Relaxed structures: Pa-3 MgTe2(110) on Fm-3m CaS(100)

2 cells of MgTe2(110) on 9 of CaS(100), with [1-1-1] along [011]; the film is strained by +4.8% and −1.2% in the plane and −0.9% along its normal. The learned potential PET-MAD placed the film on the substrate, for up to three pairs of terminations. DFT then relaxed up to 6 Å on each side of the interface, with the rest of the substrate held and the rest of the film rigid, and the same atoms of each slab alone.

The interface (63 Ca, 36 Mg, 63 S and 72 Te atoms), relaxed in r2SCAN+rVV10:
234
Lattice="-12.0579 0 0 -4.0193 -12.0579 0 0 0 56" pbc="T T F"
S -14.064 -10.05 7.331
S -10.045 -10.05 7.331
S -6.026 -10.05 7.331
S -14.064 -6.031 7.331
S -10.045 -6.031 7.331
S -6.026 -6.031 7.331
S -10.045 -2.012 7.331
S -6.026 -2.012 7.331
S -2.006 -2.012 7.331
Ca -12.054 -8.041 7.412
Ca -8.035 -8.041 7.412
Ca -4.016 -8.041 7.412
Ca -12.055 -4.022 7.412
Ca -8.035 -4.022 7.412
Ca -4.016 -4.022 7.412
Ca -12.054 -0.003 7.412
Ca -8.035 -0.003 7.412
Ca -4.016 -0.003 7.412
Ca -14.065 -10.049 10.171
Ca -10.046 -10.049 10.171
Ca -6.027 -10.049 10.171
S -12.057 -8.039 10.205
S -8.038 -8.039 10.205
S -4.019 -8.039 10.205
Ca -14.065 -6.03 10.171
Ca -10.046 -6.03 10.171
Ca -6.027 -6.03 10.171
S -12.057 -4.02 10.205
S -8.038 -4.02 10.205
S -4.019 -4.02 10.205
Ca -10.046 -2.01 10.171
Ca -6.027 -2.01 10.171
Ca -2.007 -2.01 10.171
S -8.038 -0.001 10.205
S -4.019 -0.001 10.205
S 0 -0.001 10.205
S -14.067 -10.048 13.028
S -10.048 -10.048 13.028
S -6.029 -10.048 13.028
Ca -12.058 -8.039 13.028
Ca -8.039 -8.039 13.028
Ca -4.019 -8.039 13.028
S -10.048 -6.029 13.028
S -6.029 -6.029 13.028
S -2.01 -6.029 13.028
Ca -12.058 -4.019 13.028
Ca -8.039 -4.019 13.028
Ca -4.019 -4.019 13.028
S -10.048 -2.01 13.028
S -6.029 -2.01 13.028
S -2.01 -2.01 13.028
Ca -8.039 0 13.028
Ca -4.019 0 13.028
Ca 0 0 13.028
Ca -14.067 -10.048 15.87
Ca -10.048 -10.048 15.87
Ca -6.029 -10.048 15.87
S -12.058 -8.039 15.87
S -8.039 -8.039 15.87
S -4.019 -8.039 15.87
Ca -10.048 -6.029 15.87
Ca -6.029 -6.029 15.87
Ca -2.01 -6.029 15.87
S -12.058 -4.019 15.87
S -8.039 -4.019 15.87
S -4.019 -4.019 15.87
Ca -10.048 -2.01 15.87
Ca -6.029 -2.01 15.87
Ca -2.01 -2.01 15.87
S -8.039 0 15.87
S -4.019 0 15.87
S 0 0 15.87
S -14.067 -10.048 18.712
S -10.048 -10.048 18.712
S -6.029 -10.048 18.712
Ca -12.058 -8.039 18.712
Ca -8.039 -8.039 18.712
Ca -4.019 -8.039 18.712
S -10.048 -6.029 18.712
S -6.029 -6.029 18.712
S -2.01 -6.029 18.712
Ca -12.058 -4.019 18.712
Ca -8.039 -4.019 18.712
Ca -4.019 -4.019 18.712
S -10.048 -2.01 18.712
S -6.029 -2.01 18.712
S -2.01 -2.01 18.712
Ca -8.039 0 18.712
Ca -4.019 0 18.712
Ca 0 0 18.712
Ca -10.042 -2.008 21.445
S -4.029 -12.048 21.55
Ca -14.051 -10.075 21.466
Ca -6.042 -10.052 21.536
S -8.027 -8.038 21.528
Ca -6.024 -6.028 21.516
S -8.03 -4.001 21.508
Ca -2.007 -2.026 21.538
S -12.07 -12.024 21.623
Ca -10.043 -10.053 21.598
S -12.08 -8.075 21.589
S -3.981 -8.077 21.551
Ca -14.05 -6.028 21.552
Ca -10.038 -6.023 21.558
S -12.075 -4.009 21.584
S -3.995 -4.002 21.572
Ca -6.026 -1.989 21.604
S -3.998 -0.029 21.595
S -10.201 -1.907 24.07
S -5.989 -10.091 24.272
S -14.054 -6.087 24.296
S -9.934 -6.036 24.328
S -6.082 -5.927 24.265
Ca -8.074 -3.927 24.311
S -10.071 -9.959 24.407
Ca -7.965 -8.058 24.365
Ca -3.982 -8.072 24.36
Ca -11.984 -7.927 24.418
Ca -4.002 -4.092 24.401
S -5.972 -2.029 24.421
Ca -0.091 -0.017 24.359
Ca -8.073 -11.994 24.497
Ca -11.981 -4.112 24.559
Ca -7.968 -0.053 24.663
S -2.027 -2.072 24.963
S -14.164 -10.202 25.304
Te -9.508 -2.241 26.682
Te -5.581 -7.289 26.804
Te -11.64 -5.721 27.541
Mg -2.414 -2.164 27.527
Mg -14.78 -10.877 27.648
Te -7.655 -11.444 27.692
Te -10.438 -11.409 27.864
Te -2.246 -5.107 27.996
Mg -10.814 -8.536 28.218
Mg -6.924 -5.415 28.385
Te -4.482 -8.935 28.854
Te -12.08 -1.316 28.865
Te -8.332 -3.131 29.1
Te -8.37 -7.649 29.239
Te -13.383 -11.22 30.139
Te -4.307 -2.518 30.118
Mg -10.82 -4.039 30.197
Mg -6.789 -10.067 30.276
Mg -2.868 -6.921 30.257
Mg -6.81 -0.93 30.282
Te -12.533 -8.59 30.368
Te -5.143 -5.157 30.465
Te -1.233 -0.285 31.244
Te -9.384 -6.324 31.453
Te -13.318 -4.808 31.527
Te -9.341 -10.814 31.6
Mg -14.886 -11.446 32.728
Te -3.458 -8.455 32.731
Mg -10.87 -8.43 32.734
Te -6.217 -8.407 32.729
Mg -6.848 -5.417 32.728
Te -10.236 -2.378 32.729
Te -7.477 -2.426 32.731
Mg -2.832 -2.401 32.734
Te -12.397 -6.066 33.852
Te -4.358 -0.037 33.852
Te -12.396 -10.598 34.083
Te -4.357 -4.569 34.083
Te -4.386 -11.63 35.198
Mg -6.848 -9.931 35.197
Te -9.31 -8.241 35.198
Mg -2.826 -6.921 35.196
Te -8.405 -5.601 35.198
Mg -10.867 -3.902 35.197
Te -1.272 -2.212 35.198
Mg -6.845 -0.892 35.196
Te -13.359 -9.278 36.315
Te -5.321 -3.249 36.315
Te -5.314 -7.771 36.545
Te -9.333 -1.742 36.545
Te -7.477 -11.47 37.666
Mg -14.89 -11.444 37.669
Te -10.236 -11.421 37.664
Mg -10.867 -8.432 37.663
Te -11.497 -5.441 37.666
Mg -6.851 -5.415 37.669
Te -2.198 -5.392 37.664
Mg -2.829 -2.403 37.663
Te -4.359 -9.08 38.787
Te -8.378 -3.051 38.787
Te -8.377 -7.584 39.018
Te -12.396 -1.555 39.018
Te -13.33 -11.255 40.133
Mg -6.845 -9.936 40.131
Te -12.425 -8.616 40.133
Mg -2.829 -6.916 40.132
Te -5.291 -5.227 40.133
Mg -10.865 -3.907 40.131
Te -4.386 -2.587 40.133
Mg -6.848 -0.887 40.132
Te -9.34 -6.264 41.25
Te -1.301 -0.235 41.25
Te -9.333 -10.786 41.48
Te -13.352 -4.757 41.48
Mg -14.886 -11.446 42.598
Te -3.458 -8.455 42.601
Mg -10.87 -8.43 42.604
Te -6.217 -8.407 42.598
Mg -6.848 -5.417 42.598
Te -10.236 -2.378 42.598
Te -7.477 -2.426 42.601
Mg -2.832 -2.401 42.604
Te -12.423 -6.048 43.752
Te -4.384 -0.019 43.752
Te -12.407 -10.565 43.861
Te -4.369 -4.536 43.861
Te -4.431 -11.649 44.953
Te -9.234 -8.281 45.03
Te -8.45 -5.62 44.953
Te -1.196 -2.252 45.03
Mg -2.927 -6.77 45.102
Mg -6.946 -0.741 45.102
Mg -6.856 -9.992 45.164
Mg -10.875 -3.963 45.164
Te -13.533 -9.292 46.102
Te -5.495 -3.263 46.102
Te -5.306 -7.902 46.653
Te -9.325 -1.873 46.653
Mg -11.095 -8.385 47.083
Mg -3.057 -2.356 47.083
Mg -14.896 -11.429 47.225
Mg -6.858 -5.401 47.225
Te -10.302 -11.211 47.513
Te -2.263 -5.182 47.513
Te -7.534 -11.586 47.592
Te -11.554 -5.558 47.592
Te -4.005 -9.285 48.705
Te -8.024 -3.256 48.705

The strained slab of Pa-3 MgTe2(110) alone (36 Mg and 72 Te atoms), relaxed in r2SCAN+rVV10:
108
Lattice="-12.0579 0 0 -4.0193 -12.0579 0 0 0 35.84" pbc="T T F"
Te -5.634 -7.602 6.864
Te -9.652 -1.572 6.866
Te -7.422 -11.656 8.041
Te -10.188 -11.308 7.968
Te -11.441 -5.626 8.041
Te -2.15 -5.279 7.968
Mg -14.865 -11.476 8.317
Mg -6.826 -5.448 8.317
Mg -10.657 -8.474 8.486
Mg -2.619 -2.445 8.486
Te -4.355 -8.972 8.935
Te -8.373 -2.944 8.936
Te -8.213 -7.561 9.461
Te -12.233 -1.531 9.461
Mg -2.826 -6.854 10.41
Mg -6.845 -0.825 10.41
Mg -6.754 -10.096 10.468
Mg -10.774 -4.067 10.468
Te -13.302 -11.23 10.61
Te -12.49 -8.58 10.561
Te -5.264 -5.202 10.61
Te -4.452 -2.552 10.562
Te -9.323 -6.31 11.709
Te -1.285 -0.281 11.709
Te -9.316 -10.818 11.837
Te -13.335 -4.79 11.837
Mg -14.888 -11.451 12.988
Te -3.46 -8.46 12.99
Mg -10.872 -8.435 12.994
Te -6.219 -8.412 12.988
Mg -6.85 -5.422 12.988
Te -10.238 -2.383 12.988
Te -7.479 -2.431 12.99
Mg -2.833 -2.406 12.994
Te -12.399 -6.071 14.112
Te -4.36 -0.042 14.112
Te -12.397 -10.603 14.343
Te -4.359 -4.575 14.343
Te -4.388 -11.635 15.458
Mg -6.849 -9.936 15.457
Te -9.312 -8.246 15.457
Mg -2.828 -6.927 15.455
Te -8.407 -5.606 15.458
Mg -10.869 -3.907 15.457
Te -1.273 -2.217 15.457
Mg -6.847 -0.898 15.455
Te -13.361 -9.284 16.574
Te -5.322 -3.255 16.574
Te -5.315 -7.776 16.804
Te -9.335 -1.748 16.804
Te -7.479 -11.475 17.925
Mg -14.891 -11.45 17.928
Te -10.238 -11.426 17.923
Mg -10.869 -8.437 17.922
Te -11.498 -5.446 17.925
Mg -6.853 -5.421 17.928
Te -2.199 -5.397 17.923
Mg -2.83 -2.408 17.922
Te -4.36 -9.085 19.047
Te -8.379 -3.056 19.047
Te -8.378 -7.589 19.277
Te -12.397 -1.56 19.277
Te -13.331 -11.261 20.392
Mg -6.847 -9.941 20.39
Te -12.426 -8.621 20.392
Mg -2.83 -6.921 20.392
Te -5.293 -5.232 20.392
Mg -10.866 -3.912 20.39
Te -4.388 -2.592 20.392
Mg -6.849 -0.893 20.392
Te -9.341 -6.269 21.509
Te -1.303 -0.24 21.509
Te -9.335 -10.791 21.739
Te -13.354 -4.762 21.739
Mg -14.888 -11.451 22.857
Te -3.46 -8.46 22.86
Mg -10.872 -8.435 22.863
Te -6.219 -8.412 22.858
Mg -6.85 -5.422 22.857
Te -10.238 -2.383 22.858
Te -7.479 -2.431 22.86
Mg -2.833 -2.406 22.863
Te -12.424 -6.054 24.012
Te -4.386 -0.025 24.012
Te -12.409 -10.57 24.12
Te -4.37 -4.541 24.12
Te -4.433 -11.654 25.212
Te -8.452 -5.625 25.212
Te -9.236 -8.286 25.289
Te -1.197 -2.257 25.289
Mg -6.857 -9.997 25.423
Mg -2.928 -6.776 25.362
Mg -10.877 -3.968 25.423
Mg -6.948 -0.747 25.362
Te -13.535 -9.297 26.361
Te -5.496 -3.268 26.361
Te -5.307 -7.907 26.912
Te -9.327 -1.878 26.912
Mg -11.097 -8.391 27.342
Mg -3.058 -2.362 27.342
Mg -14.898 -11.435 27.484
Mg -6.859 -5.406 27.484
Te -10.303 -11.216 27.772
Te -2.265 -5.187 27.772
Te -7.536 -11.592 27.851
Te -11.555 -5.563 27.851
Te -4.006 -9.291 28.965
Te -8.025 -3.262 28.965
